Relaxed structures: Pnma Sb2S3(100) on F-43m GaN(110)

2 cells of Sb2S3(100) on 6 of GaN(110), with [010] along [1-1-1]; the film is strained by +1.4% and −1.8% in the plane and +0.2% along its normal. The learned potential PET-MAD placed the film on the substrate, for up to three pairs of terminations. DFT then relaxed up to 6 Å on each side of the interface, with the rest of the substrate held and the rest of the film rigid, and the same atoms of each slab alone.

The interface (72 Ga, 72 N, 48 S and 32 Sb atoms), relaxed in r2SCAN+rVV10:
224
Lattice="6.359 4.4965 0 -6.359 8.993 0 0 0 56" pbc="T T F"
N 0.003 3.362 7.395
N 3.182 3.362 7.395
N -3.177 7.858 7.395
N 0.003 7.858 7.395
N 3.182 7.858 7.395
N 0.003 12.355 7.395
Ga -1.588 2.466 7.623
Ga 1.592 2.466 7.623
Ga -4.767 6.962 7.623
Ga -1.588 6.962 7.623
Ga 1.592 6.962 7.623
Ga -1.588 11.459 7.623
Ga 0.002 0.015 8.953
Ga -3.177 4.512 8.953
Ga 0.002 4.512 8.953
Ga 3.182 4.512 8.953
N -1.588 5.612 8.993
N 1.591 5.612 8.993
N 4.771 5.612 8.993
Ga -3.177 9.008 8.953
Ga 0.002 9.008 8.953
N -4.768 10.109 8.993
N -1.588 10.109 8.993
N 1.591 10.109 8.993
Ga -1.589 2.258 10.605
Ga 1.591 2.258 10.605
N 0.001 3.382 10.578
N 3.18 3.382 10.578
Ga -4.768 6.754 10.605
Ga -1.589 6.754 10.605
Ga 1.591 6.754 10.605
N -3.179 7.878 10.578
N 0.001 7.878 10.578
N 3.18 7.878 10.578
Ga -1.589 11.251 10.605
N 0.001 12.375 10.578
Ga 0 0 12.171
N 1.59 1.124 12.171
Ga -3.179 4.497 12.171
Ga 0 4.497 12.171
Ga 3.18 4.497 12.171
N -1.59 5.621 12.171
N 1.59 5.621 12.171
N 4.769 5.621 12.171
Ga -3.179 8.993 12.171
Ga 0 8.993 12.171
N -1.59 10.117 12.171
N 1.59 10.117 12.171
Ga -1.59 2.248 13.761
Ga 1.59 2.248 13.761
N 0 3.372 13.761
N 3.179 3.372 13.761
Ga -4.769 6.745 13.761
Ga -1.59 6.745 13.761
Ga 1.59 6.745 13.761
N -3.179 7.869 13.761
N 0 7.869 13.761
N 3.179 7.869 13.761
Ga -1.59 11.241 13.761
N 0 12.365 13.761
Ga 0 0 15.35
N 1.59 1.124 15.35
Ga -3.18 4.496 15.35
Ga 0 4.497 15.35
Ga 3.18 4.497 15.35
N -1.59 5.621 15.35
N 1.59 5.621 15.35
N 4.769 5.621 15.35
Ga -3.179 8.993 15.35
Ga 0 8.993 15.35
N -1.59 10.117 15.35
N 1.59 10.117 15.35
Ga -1.59 2.248 16.94
Ga 1.59 2.248 16.94
N 0 3.372 16.94
N 3.179 3.372 16.94
Ga -4.769 6.745 16.94
Ga -1.59 6.745 16.94
Ga 1.59 6.745 16.94
N -3.179 7.869 16.94
N 0 7.869 16.94
N 3.179 7.869 16.94
Ga -1.59 11.241 16.94
N 0 12.365 16.94
Ga 0 0 18.53
N 1.59 1.124 18.53
Ga -3.179 4.497 18.53
Ga 0 4.497 18.53
Ga 3.18 4.497 18.53
N -1.59 5.621 18.53
N 1.59 5.621 18.53
N 4.769 5.621 18.53
Ga -3.179 8.993 18.53
Ga 0 8.993 18.53
N -1.59 10.117 18.53
N 1.59 10.117 18.53
Ga 1.587 2.247 20.119
N -0.005 3.363 20.111
N 3.176 3.373 20.13
Ga -4.766 6.744 20.118
Ga 1.588 6.742 20.114
Ga 4.766 6.734 20.114
Ga -1.585 6.751 20.108
N -3.176 7.871 20.113
N 0.002 7.875 20.12
N 3.178 7.857 20.098
Ga -1.593 11.243 20.123
N 0.003 12.358 20.111
N 1.586 1.131 21.705
Ga -3.175 4.508 21.657
Ga -0.012 4.489 21.683
Ga 3.183 4.487 21.727
N -1.586 5.625 21.678
N 1.583 5.601 21.7
N 4.774 5.6 21.688
Ga -3.182 9.007 21.683
Ga -0.005 9.023 21.692
N -1.601 10.145 21.725
N 1.597 10.126 21.702
Ga 0.007 13.478 21.689
Ga 1.584 6.778 23.241
N 3.189 7.827 23.203
Ga 1.599 2.246 23.337
N 0.002 3.335 23.284
Ga -4.752 6.733 23.346
Ga 4.759 6.712 23.302
Ga -1.599 6.763 23.288
N -3.182 7.866 23.282
N -0.003 7.873 23.281
N 0.013 12.335 23.304
N 3.156 3.391 23.38
Ga -1.594 11.265 23.374
Ga 0.017 0.2 24.671
Ga -3.181 4.55 24.681
Ga -0.06 4.581 24.714
Ga -3.158 9.196 24.667
Ga 0.012 9.175 24.739
N -1.625 5.605 24.78
N 4.779 5.579 24.845
Ga 3.182 4.648 24.886
N 1.545 5.689 24.869
N -4.749 10.091 24.894
N -1.577 10.101 24.929
N 1.625 10.077 24.888
Sb 0.901 6.891 26.62
S 3.323 7.539 26.642
S -0.08 4.569 27.052
S 3.328 3.804 27.383
Sb -2.64 5.381 27.571
S 0.193 1.474 27.663
S -1.943 7.968 28.596
S 1.288 10.096 28.625
Sb 1.246 3.427 28.93
Sb 4.456 5.611 28.899
S 1.237 6.701 29.322
Sb -4.586 8.306 29.417
Sb -1.482 10.55 29.392
S -1.894 4.507 29.783
S 5.557 3.931 30.444
S -3.788 10.58 30.484
Sb -0.939 6.875 30.607
Sb 1.948 9.318 30.893
S -3.909 7.243 31.538
S -0.655 9.577 31.475
S 0.86 3.869 32.488
S 4.039 6.117 32.488
Sb 0.269 1.357 33.134
Sb 3.448 3.605 33.134
S -2.313 4.976 33.426
S 0.866 7.224 33.426
S -3.509 10.041 34.274
S -0.329 12.289 34.274
Sb -0.011 5.089 34.535
Sb 3.168 7.337 34.535
Sb -3.799 7.095 35.126
Sb -0.62 9.343 35.126
S -0.316 2.161 35.396
S 2.864 4.409 35.396
S -1.509 7.233 36.255
S 1.67 9.482 36.255
Sb 2.269 1.839 36.543
Sb 5.448 4.087 36.543
S -4.676 8.321 37.176
S -1.497 10.569 37.176
S 0.092 4.958 38.225
S 3.272 7.207 38.225
Sb -2.502 5.214 38.873
Sb 0.677 7.462 38.873
S 0.084 1.6 39.16
S 3.264 3.848 39.16
S -1.902 7.778 40.012
S 1.278 10.026 40.012
Sb 0.963 3.729 40.27
Sb 4.142 5.977 40.27
Sb -4.785 8.47 40.87
Sb -1.605 10.719 40.87
S -1.915 4.412 41.136
S 1.264 6.66 41.136
S -3.9 10.589 41.986
S -0.72 12.837 41.986
Sb -1.329 6.973 42.274
Sb 1.851 9.222 42.274
S -3.912 7.242 42.918
S -0.732 9.49 42.918
S 0.83 3.903 43.914
S 4.009 6.151 43.914
Sb 0.248 1.347 44.588
Sb 3.427 3.595 44.588
S -2.342 5.013 44.941
S 0.838 7.261 44.941
S -3.537 10.082 45.701
S -0.357 12.33 45.701
Sb 0.016 5.045 45.987
Sb 3.196 7.293 45.987
Sb -3.7 6.938 46.672
Sb -0.52 9.186 46.672
S -0.357 2.208 46.812
S 2.822 4.457 46.812
S -1.491 7.188 47.876
S 1.689 9.436 47.876
Sb 2.307 1.802 47.976
Sb 5.487 4.05 47.976
S -4.704 8.356 48.652
S -1.525 10.604 48.652

The strained slab of Pnma Sb2S3(100) alone (48 S and 32 Sb atoms), relaxed in r2SCAN+rVV10:
80
Lattice="6.359 4.4965 0 -6.359 8.993 0 0 0 35.84" pbc="T T F"
S 0.083 4.972 6.97
S 3.263 7.22 6.971
Sb -2.441 5.16 7.649
Sb 0.737 7.409 7.65
S 0.121 1.548 7.748
S 3.3 3.796 7.745
S -1.925 7.817 8.813
S 1.251 10.065 8.813
Sb 1.091 3.549 8.95
Sb 4.267 5.797 8.949
Sb -4.733 8.405 9.634
Sb -1.552 10.652 9.635
S -1.929 4.446 9.925
S 1.25 6.696 9.925
S -3.913 10.621 10.677
S -0.73 12.87 10.68
Sb -1.327 6.953 11.039
Sb 1.855 9.2 11.037
S -3.923 7.263 11.707
S -0.743 9.511 11.71
S 0.88 3.855 12.706
S 4.059 6.103 12.706
Sb 0.289 1.343 13.352
Sb 3.468 3.591 13.352
S -2.293 4.962 13.644
S 0.886 7.21 13.644
S -3.489 10.027 14.492
S -0.309 12.275 14.492
Sb 0.009 5.075 14.753
Sb 3.188 7.324 14.753
Sb -3.779 7.081 15.344
Sb -0.6 9.329 15.344
S -0.296 2.147 15.614
S 2.884 4.396 15.614
S -1.489 7.22 16.473
S 1.69 9.468 16.473
Sb 2.289 1.825 16.761
Sb 5.469 4.073 16.761
S -4.656 8.308 17.394
S -1.477 10.556 17.394
S 0.112 4.945 18.443
S 3.292 7.193 18.443
Sb -2.482 5.2 19.091
Sb 0.697 7.449 19.091
S 0.104 1.586 19.378
S 3.284 3.834 19.378
S -1.881 7.764 20.23
S 1.298 10.013 20.23
Sb 0.983 3.715 20.488
Sb 4.162 5.963 20.488
Sb -4.764 8.457 21.088
Sb -1.585 10.705 21.088
S -1.895 4.398 21.354
S 1.285 6.647 21.354
S -3.88 10.575 22.204
S -0.7 12.824 22.204
Sb -1.309 6.96 22.492
Sb 1.871 9.208 22.492
S -3.892 7.228 23.136
S -0.712 9.476 23.136
S 0.85 3.889 24.132
S 4.029 6.138 24.132
Sb 0.268 1.333 24.806
Sb 3.448 3.581 24.806
S -2.322 4.999 25.159
S 0.858 7.248 25.159
S -3.517 10.068 25.919
S -0.337 12.316 25.919
Sb 0.036 5.031 26.205
Sb 3.216 7.28 26.205
Sb -3.679 6.924 26.89
Sb -0.5 9.173 26.89
S -0.337 2.195 27.03
S 2.842 4.443 27.03
S -1.471 7.174 28.094
S 1.709 9.422 28.094
Sb 2.328 1.788 28.194
Sb 5.507 4.037 28.194
S -4.684 8.342 28.87
S -1.505 10.591 28.87
